Relaxed structures from a DFT study of the reaction B-C + HF → B-F + H-C of one molecule with one B-C bond in amorphous SiBCN with 8% H (modelled as Si28B24N54C8H10)

They can include metastable forms, forms that only their symmetry keeps from distorting, and reference structures, such as a clean host or a free molecule. Many lattices were held, and may come from another functional. Learned potentials proposed many of the starting structures, and made any amorphous part.

A cell of the film after the reaction (24 B, 8 C, 1 F, 11 H, 54 N and 28 Si atoms), relaxed in r2SCAN+rVV10:
126
Lattice="10.8707 -0.2289 -0.0519 -0.2231 10.5665 0.1916 -0.0563 0.1841 11.2328" pbc="T T T"
H 8.87 4.256 0.064
N 10.823 -0.028 0.369
Si 4.943 7.126 0.451
N 2.229 1.062 0.641
N 3.256 4.334 0.622
Si 8.454 2.105 0.749
H 2.511 3.659 0.727
N 9.167 3.654 0.834
B 0.841 1.206 0.986
N 6.644 7.366 0.99
N 8.696 8.877 1.077
B 9.357 10.202 1.184
Si 5.668 3.002 1.546
N 6.937 1.923 1.627
N 3.823 6.832 1.65
N 8.986 0.736 1.679
N 4.179 10.159 1.7
Si 3.265 0.847 1.98
N 0.56 2.117 2.039
Si 3.888 5.131 2.042
B 9.281 4.256 2.159
Si 7.062 5.956 2.208
Si 7.559 8.443 2.342
N 4.314 2.202 2.518
C 5.757 4.622 2.47
N 8.652 5.459 2.544
Si 7.617 0.828 2.722
N 6.747 9.803 2.906
B 0.47 3.171 3.018
B 0.612 1.106 3.135
Si 5.041 9.675 3.128
N 10.043 3.556 3.175
Si 3.187 7.18 3.189
H 0.886 7.546 3.297
C 2.037 0.508 3.422
N 2.771 5.412 3.358
N 1.758 8.039 3.504
C 7.342 7.184 3.613
N 4.526 8.187 3.789
N 10.459 0.91 4.092
N 7.894 1.82 4.131
B 8.491 6.092 4.1
N 5.192 0.236 4.194
Si 4.74 1.843 4.209
B 2.307 1.873 4.315
Si 9.506 2.398 4.298
C 1.472 3.163 4.28
B 2.463 4.406 4.432
Si 6.194 4.513 4.425
Si 1.566 9.423 4.485
Si 5.817 7.385 4.602
N 5.168 5.832 4.846
N 9.736 6.618 4.838
N 7.79 5.003 4.996
H 10.387 5.836 4.955
N -0.06 9.493 5.14
B 0.086 0.338 5.272
N 3.381 1.793 5.292
C 5.765 2.899 5.299
H 5.094 10.354 5.297
B 7.124 2.055 5.353
N 3.235 4.52 5.619
B 0.649 2.589 5.68
B 4.007 5.767 5.662
N 10.178 2.898 5.84
Si 10.171 7.898 5.911
N 2.519 9.408 5.923
N 6.101 7.965 6.218
Si 2.814 0.486 6.285
C 0.953 1.135 6.397
N 7.886 1.516 6.502
Si 4.269 3.487 6.509
B 7.912 5.149 6.469
B 7.486 7.669 6.611
N 8.661 8.531 6.741
C 3.677 6.788 6.759
N 0.68 7.557 6.93
Si 2.378 8.038 7.014
Si 9.112 2.611 7.125
B 5.035 7.497 7.063
F 6.165 10.308 7.057
B 7.488 0.415 7.262
N 8.078 3.973 7.34
N 7.647 6.373 7.253
N 5.183 4.739 7.43
H 0.529 6.648 7.374
N 3.868 0.272 7.621
N 3.47 2.824 7.929
H 6.835 1.82 8.106
B 4.238 5.769 8.074
Si 0.335 0.757 8.156
Si 6.559 4.061 8.186
Si 8.684 9.11 8.401
N 8.103 0.043 8.515
N 9.91 1.749 8.471
N 5.179 7.199 8.548
Si 4.489 1.573 8.556
N 2.91 8.633 8.628
C 6.13 2.343 8.714
N 10.273 9.556 8.723
B 2.708 10.096 8.703
Si 6.953 6.678 8.831
B 2.891 3.723 8.919
H 0.109 9.07 8.926
N 1.799 0.343 9.09
B 8.732 1.209 9.199
N 3.351 5.086 9.209
B 4.135 8.146 9.257
N 6.917 5.132 9.545
N 7.841 8.004 9.537
N 2.011 3.006 9.809
B 6.684 2.484 10.135
N 4.162 0.923 10.156
Si 2.482 1.393 10.242
N 8.033 1.934 10.32
H 1.484 3.55 10.483
B 5.958 4.81 10.569
B 3.69 5.125 10.625
N 4.398 8.56 10.622
N 5.911 3.441 11.036
N 4.978 5.799 10.959
Si 7.419 8.69 11.09
N 6.362 10.063 11.12
H 7.101 0.339 11.158
Si 4.66 10.185 11.252
H 0.129 10.255 11.26

A cell of the film with the gas or its products, at a minimum along the reaction's path (24 B, 8 C, 1 F, 11 H, 54 N and 28 Si atoms), relaxed in r2SCAN+rVV10:
126
Lattice="11.104 -0.0794 -0.009 -0.0814 11.1302 0.3757 -0.0096 0.3697 10.8631" pbc="T T T"
N 10.867 7.205 0.249
Si 5.881 3.857 0.324
N 5.596 5.512 0.29
C 2.454 7.555 0.471
N 3.821 10.164 0.5
N 9.055 8.966 0.55
N 10.749 3.325 0.747
B 8.093 7.846 0.716
N 2.235 4.795 0.782
N 10.912 10.341 1.141
H 5.492 5.85 1.257
B 2.17 6.161 1.257
Si 5.706 8.363 1.257
B 9.436 10.177 1.279
C 2.103 1.74 1.378
Si 3.878 2.264 1.393
Si 1.28 3.423 1.43
B 4.797 10.826 1.412
Si 2.902 9.029 1.589
N 8.927 0.048 1.78
Si 10.657 6.471 1.799
N 7.123 7.514 1.794
N 4.589 0.811 1.863
N 6.093 3.372 1.919
B 9.927 3.64 1.923
C 5.98 10.024 1.918
N 9.53 5.019 2.165
B 0.438 9.97 2.347
N 1.231 6.37 2.381
C 4.279 8.223 2.487
N 1.884 10.04 2.603
B 5.025 4.22 2.72
Si 2.046 0.555 2.835
N 3.864 3.38 2.763
N 9.878 7.506 2.82
Si 7.335 10.749 2.87
B 6.942 2.823 2.962
N 9.878 2.639 3.104
B 5.009 9.448 3.102
N 1.12 3.409 3.25
B 8.437 5.083 3.208
N 5.21 5.484 3.164
Si 9.999 0.12 3.267
B 0.149 2.334 3.335
B 9.548 8.793 3.355
N 0.439 0.98 3.479
N 10.622 9.692 3.474
Si 4.885 0.694 3.595
C 6.736 1.246 3.581
N 7.784 3.835 3.594
Si 7.292 7.478 3.589
Si 4.421 6.836 3.711
B 1.464 6.58 3.788
C 8.109 9.091 3.88
Si 2.729 2.965 3.956
B 9.804 6.619 3.968
N 3.162 1.227 4.069
N 8.399 6.195 4.164
N 4.863 10.113 4.4
N 2.805 6.574 4.509
N 8.899 0.127 4.619
Si 9.085 3.143 4.572
C 0.122 6.393 4.63
N 5.833 7.566 4.553
B 7.802 1.137 4.736
H 5.95 4.074 4.993
B 8.082 9.975 5.123
Si 0.606 4.6 5.156
N 2.294 3.913 5.332
Si 5.618 8.965 5.53
N 8.116 2.203 5.654
N 10.218 3.835 5.67
N 5.927 3.59 5.898
Si 2.844 5.457 5.852
H 0.754 9.212 6.136
N 7.064 9.747 6.111
B 7.305 3.206 6.312
Si 0.117 6.953 6.441
N 4.318 5.398 6.671
N 1.189 5.56 6.763
B 5.048 4.099 6.877
H 8.891 6.723 6.852
N 4.769 8.308 6.861
N 0.7 8.547 6.908
H 7.043 10.257 6.99
N 9.755 6.265 7.147
Si 9.634 4.522 7.217
N 7.965 4.032 7.363
H 4.106 8.907 7.359
Si 4.858 6.754 7.624
H 4.582 1.035 7.854
B 1.023 4.861 8.093
N 5.323 3.559 8.221
N 10.86 4.14 8.452
Si 6.752 4.526 8.521
N 6.299 6.231 8.473
Si 1.15 8.966 8.557
N 4.239 1.277 8.784
N 2.245 5.1 8.816
B 2.418 6.524 8.862
N 3.702 7.068 8.853
N 2.793 9.661 8.996
N 1.226 7.338 9.141
B 4.637 2.625 9.162
H 9.342 1.401 9.636
N 10.364 1.502 9.648
H 8.51 7.562 9.595
N 11.002 9.626 9.593
F 7.477 1.446 9.821
N 1.764 0.667 9.932
Si 10.985 3.109 9.901
Si 3.154 11.124 9.876
H 7.435 2.432 9.951
Si 3.696 8.386 9.961
N 1.576 3.067 10.08
N 7.242 3.974 10.102
Si 6.309 6.967 10.072
Si 2.771 4.297 10.204
N 7.948 7.353 10.421
N 5.382 8.424 10.41
Si 0.105 11.268 10.375
H 8.054 4.465 10.495
C 4.34 3.334 10.575
B 1.1 7.609 10.558
B 10.275 8.83 10.673
B 1.858 1.832 10.772

A cell of the film with the gas or its products, at a minimum along the reaction's path (24 B, 8 C, 1 F, 11 H, 54 N and 28 Si atoms), relaxed in r2SCAN+rVV10:
126
Lattice="11.104 -0.0794 -0.009 -0.0814 11.1302 0.3757 -0.0096 0.3697 10.8631" pbc="T T T"
N 5.648 5.506 0.338
N 10.902 7.204 0.264
Si 5.967 3.85 0.365
C 2.49 7.555 0.477
N 3.886 10.214 0.456
N 9.093 8.969 0.556
B 8.122 7.853 0.712
N 10.792 3.313 0.763
N 2.244 4.806 0.801
N 10.95 10.35 1.141
Si 5.741 8.376 1.247
H 5.54 5.858 1.298
B 2.199 6.17 1.277
B 9.476 10.177 1.285
C 2.151 1.75 1.401
B 4.836 10.87 1.409
Si 3.906 2.329 1.521
Si 1.315 3.429 1.467
Si 2.951 9.054 1.565
N 8.961 0.051 1.781
Si 10.694 6.47 1.814
N 7.158 7.533 1.794
N 4.625 0.841 1.888
B 9.968 3.632 1.937
C 6.012 10.047 1.908
N 6.139 3.379 1.979
N 9.577 5.012 2.184
B 0.481 9.976 2.342
N 1.266 6.383 2.4
C 4.317 8.244 2.482
N 1.929 10.051 2.588
B 5.09 4.239 2.772
N 9.914 7.504 2.832
Si 2.088 0.556 2.851
N 3.92 3.407 2.89
Si 7.372 10.746 2.88
B 6.995 2.82 3.001
N 9.928 2.626 3.116
B 5.046 9.464 3.101
B 8.486 5.078 3.228
N 5.273 5.519 3.167
Si 10.04 0.123 3.27
N 1.166 3.408 3.293
B 0.197 2.327 3.359
B 9.586 8.795 3.356
N 0.485 0.972 3.498
N 10.662 9.694 3.466
Si 4.932 0.694 3.62
C 6.783 1.238 3.604
N 7.849 3.828 3.623
Si 7.324 7.48 3.587
Si 4.457 6.854 3.717
B 1.498 6.581 3.806
C 8.145 9.094 3.881
Si 2.765 2.954 4.031
B 9.837 6.62 3.98
N 3.196 1.215 4.099
N 8.431 6.199 4.173
N 4.907 10.113 4.406
N 2.843 6.563 4.52
N 8.951 0.119 4.628
Si 9.144 3.127 4.59
C 0.155 6.387 4.644
N 5.868 7.579 4.557
B 7.853 1.128 4.752
H 6.042 4.162 4.929
B 8.127 9.972 5.131
Si 0.645 4.596 5.174
N 2.32 3.898 5.396
Si 5.66 8.967 5.544
N 8.17 2.191 5.669
N 10.271 3.823 5.688
N 6.007 3.652 5.818
Si 2.879 5.457 5.875
N 7.109 9.747 6.12
H 0.778 9.21 6.154
B 7.36 3.229 6.281
Si 0.145 6.947 6.451
N 4.366 5.396 6.667
B 5.121 4.114 6.808
N 1.226 5.572 6.785
H 8.921 6.7 6.854
N 4.826 8.3 6.882
N 0.718 8.538 6.92
H 7.08 10.265 6.995
Si 9.679 4.513 7.23
N 9.788 6.256 7.158
N 8.023 4.023 7.359
H 4.174 8.903 7.39
Si 4.904 6.735 7.633
H 3.295 1.737 8.034
N 5.419 3.442 8.096
B 1.06 4.858 8.108
N 4.069 1.231 8.474
B 5.275 2.037 8.481
N 10.901 4.135 8.469
Si 6.813 4.449 8.541
N 6.305 6.154 8.498
Si 1.171 8.934 8.568
N 2.284 5.078 8.827
N 3.731 7.044 8.848
B 2.447 6.503 8.866
F 6.349 1.418 9.046
N 2.798 9.605 9.003
N 1.248 7.308 9.155
H 9.383 1.424 9.604
N 10.4 1.501 9.646
H 8.532 7.573 9.587
N -0.074 9.695 9.607
Si 3.181 11.086 9.808
N 1.808 0.655 9.928
Si 11.03 3.108 9.918
Si 3.724 8.351 9.958
N 1.624 3.046 10.085
N 7.276 3.966 10.12
Si 6.34 6.929 10.087
H 4.4 2.515 10.188
Si 2.798 4.299 10.233
N 7.973 7.368 10.414
N 5.408 8.403 10.406
Si 0.145 11.259 10.374
H 8.109 4.444 10.479
B 1.133 7.596 10.569
B 10.309 8.826 10.682
B 1.917 1.821 10.788
C 4.344 3.441 10.76

A cell of the film after the reaction (24 B, 8 C, 1 F, 11 H, 54 N and 28 Si atoms), relaxed in r2SCAN+rVV10:
126
Lattice="11.104 -0.0794 -0.009 -0.0814 11.1302 0.3757 -0.0096 0.3697 10.8631" pbc="T T T"
N 5.643 5.505 0.335
N 10.902 7.204 0.263
Si 5.969 3.85 0.363
C 2.49 7.556 0.476
N 3.887 10.216 0.455
N 9.092 8.969 0.555
B 8.122 7.852 0.711
N 10.793 3.314 0.763
N 2.243 4.807 0.801
N 10.951 10.348 1.14
Si 5.741 8.375 1.246
H 5.534 5.857 1.295
B 2.2 6.171 1.276
B 9.477 10.176 1.284
C 2.151 1.751 1.402
B 4.837 10.871 1.408
Si 3.906 2.33 1.523
Si 1.315 3.43 1.468
Si 2.951 9.055 1.563
N 8.962 0.05 1.78
Si 10.694 6.47 1.813
N 7.157 7.532 1.794
N 4.626 0.841 1.887
B 9.968 3.632 1.936
C 6.012 10.047 1.907
N 6.14 3.379 1.978
N 9.577 5.012 2.183
B 0.482 9.975 2.341
N 1.266 6.383 2.399
C 4.317 8.244 2.482
N 1.93 10.052 2.587
B 5.091 4.239 2.771
N 9.914 7.503 2.832
Si 2.089 0.556 2.85
N 3.921 3.407 2.891
Si 7.373 10.745 2.879
B 6.995 2.82 3
N 9.928 2.625 3.116
B 5.046 9.465 3.099
B 8.486 5.077 3.229
N 5.274 5.519 3.166
Si 10.041 0.122 3.269
N 1.165 3.409 3.295
B 0.196 2.327 3.358
B 9.586 8.794 3.355
N 0.485 0.972 3.497
N 10.663 9.693 3.466
Si 4.933 0.694 3.619
C 6.784 1.238 3.603
N 7.849 3.828 3.624
Si 7.324 7.479 3.587
Si 4.457 6.853 3.716
B 1.498 6.579 3.805
C 8.146 9.093 3.88
Si 2.766 2.953 4.032
B 9.837 6.619 3.979
N 3.197 1.214 4.099
N 8.431 6.199 4.173
N 4.907 10.113 4.405
N 2.843 6.561 4.52
N 8.951 0.119 4.627
Si 9.144 3.126 4.59
C 0.156 6.386 4.643
N 5.868 7.578 4.557
B 7.853 1.127 4.75
H 6.041 4.16 4.932
B 8.127 9.971 5.129
Si 0.646 4.593 5.169
N 2.321 3.896 5.397
Si 5.66 8.967 5.543
N 8.17 2.189 5.669
N 10.272 3.821 5.687
N 6.007 3.649 5.82
Si 2.879 5.455 5.876
N 7.11 9.747 6.117
H 0.779 9.209 6.152
B 7.361 3.228 6.282
Si 0.146 6.946 6.45
N 4.366 5.393 6.669
B 5.122 4.112 6.811
N 1.228 5.572 6.784
H 8.922 6.699 6.852
N 4.825 8.299 6.88
N 0.719 8.537 6.918
H 7.08 10.269 6.99
Si 9.68 4.513 7.229
N 9.789 6.254 7.157
N 8.025 4.022 7.358
H 4.173 8.902 7.388
Si 4.904 6.735 7.632
H 3.308 1.707 7.988
N 5.424 3.441 8.1
B 1.061 4.858 8.108
N 4.074 1.223 8.467
B 5.269 2.045 8.507
N 10.902 4.135 8.469
Si 6.817 4.452 8.542
N 6.305 6.156 8.496
Si 1.17 8.934 8.566
N 2.284 5.079 8.827
N 3.731 7.045 8.847
B 2.447 6.504 8.866
N 2.797 9.605 9.002
F 6.32 1.447 9.136
N 1.248 7.308 9.154
H 9.383 1.424 9.609
N 10.4 1.501 9.647
H 8.531 7.572 9.586
N -0.074 9.695 9.605
Si 3.181 11.087 9.807
N 1.809 0.655 9.927
Si 11.03 3.108 9.918
Si 3.724 8.351 9.957
N 1.624 3.047 10.085
N 7.284 3.977 10.121
Si 6.339 6.929 10.086
H 4.387 2.511 10.194
Si 2.798 4.3 10.234
N 7.972 7.367 10.414
N 5.407 8.403 10.406
Si 0.145 11.258 10.374
H 8.107 4.472 10.481
B 1.133 7.597 10.568
B 10.308 8.825 10.681
B 1.917 1.822 10.787
C 4.343 3.441 10.76

A cell of the film after the reaction (24 B, 8 C, 1 F, 11 H, 54 N and 28 Si atoms), relaxed in r2SCAN+rVV10:
126
Lattice="10.8707 -0.2289 -0.0519 -0.2231 10.5665 0.1916 -0.0563 0.1841 11.2328" pbc="T T T"
H 7.082 0.12 0.121
N 10.793 0.029 0.309
Si 4.969 7.078 0.443
N 2.224 0.95 0.651
Si 8.474 2.133 0.787
N 9.209 3.672 0.823
N 3.417 4.137 0.858
B 0.845 1.21 0.971
H 2.663 3.469 0.961
N 6.66 7.377 1
N 8.686 8.911 1.014
B 9.345 10.235 1.147
Si 5.672 2.993 1.549
N 3.795 6.79 1.599
N 9.017 0.754 1.702
N 6.98 1.96 1.691
N 4.176 10.121 1.687
Si 3.278 0.812 1.988
N 0.614 2.166 2.009
B 9.311 4.282 2.137
Si 3.961 5.134 2.16
Si 7.095 5.967 2.213
Si 7.584 8.459 2.31
N 4.356 2.139 2.532
C 5.807 4.614 2.512
N 8.699 5.492 2.51
Si 7.661 0.841 2.762
N 6.784 9.825 2.906
B 0.474 3.199 3.014
B 0.641 1.163 3.118
Si 3.196 7.226 3.135
Si 5.087 9.674 3.093
N 10.039 3.565 3.165
H 0.927 7.595 3.302
C 2.053 0.564 3.431
N 2.8 5.486 3.409
N 1.79 8.121 3.472
C 7.417 7.204 3.608
N 4.646 8.139 3.646
N 10.485 0.968 4.065
B 8.552 6.09 4.069
N 5.133 0.169 4.218
Si 4.758 1.802 4.216
N 7.907 1.782 4.204
B 2.318 1.931 4.325
Si 9.485 2.429 4.294
C 1.472 3.218 4.294
Si 6.273 4.47 4.428
B 2.464 4.467 4.466
Si 1.533 9.493 4.464
Si 5.901 7.394 4.587
N 9.778 6.63 4.811
N 5.309 5.818 4.891
N 7.88 4.96 4.953
H 10.423 5.854 4.985
N -0.108 9.533 5.092
B 0.071 0.374 5.246
N 3.389 1.845 5.317
C 5.762 2.879 5.296
H 3.837 7.931 5.349
H 4.983 10.25 5.307
B 7.085 1.998 5.417
N 3.279 4.564 5.614
B 4.076 5.803 5.588
B 0.618 2.604 5.688
N 10.132 2.873 5.844
Si 10.143 7.934 5.879
N 2.41 9.511 5.931
C 3.686 7.219 6.152
N 6.106 8.067 6.232
Si 2.775 0.549 6.317
C 0.93 1.168 6.4
B 7.935 5.113 6.428
Si 4.21 3.417 6.48
N 7.729 1.413 6.583
B 7.478 7.676 6.579
N 8.638 8.537 6.694
N 0.627 7.606 6.933
Si 2.307 8.081 6.944
B 4.981 7.496 6.969
Si 9.057 2.52 7.107
N 7.602 6.347 7.171
N 8.054 3.925 7.288
H 0.471 6.714 7.405
N 5.105 4.632 7.46
N 3.919 0.189 7.581
F 2.873 5.813 7.823
B 7.17 1.115 7.877
N 3.445 2.699 7.931
Si 0.301 0.738 8.146
Si 6.54 3.941 8.133
B 4.165 5.438 8.341
Si 8.537 9.233 8.3
N 5.031 7.047 8.443
Si 4.522 1.48 8.546
N 9.891 1.713 8.474
N 7.963 0.128 8.613
C 6.233 2.134 8.641
N 2.887 8.56 8.577
B 2.714 10.018 8.645
Si 6.873 6.631 8.741
N 10.145 9.59 8.697
H -0.077 9.037 8.827
N 1.791 0.244 9.03
B 2.943 3.5 9.051
B 4.092 8.045 9.201
B 8.743 1.211 9.286
N 7.678 8.053 9.429
N 3.611 4.679 9.528
N 6.896 5.075 9.467
N 1.954 2.851 9.855
N 4.143 0.841 10.136
B 6.707 2.403 10.123
Si 2.455 1.245 10.239
N 8.064 1.951 10.373
H 1.574 3.418 10.607
B 6.033 4.744 10.562
N 4.432 8.48 10.557
B 3.866 4.889 10.878
N 5.965 3.373 11.021
Si 7.389 8.702 11.039
N 5.091 5.704 11.091
Si 4.633 10.113 11.236
N 6.327 10.06 11.163
H 0.081 10.304 11.195
H 8.871 4.442 11.269
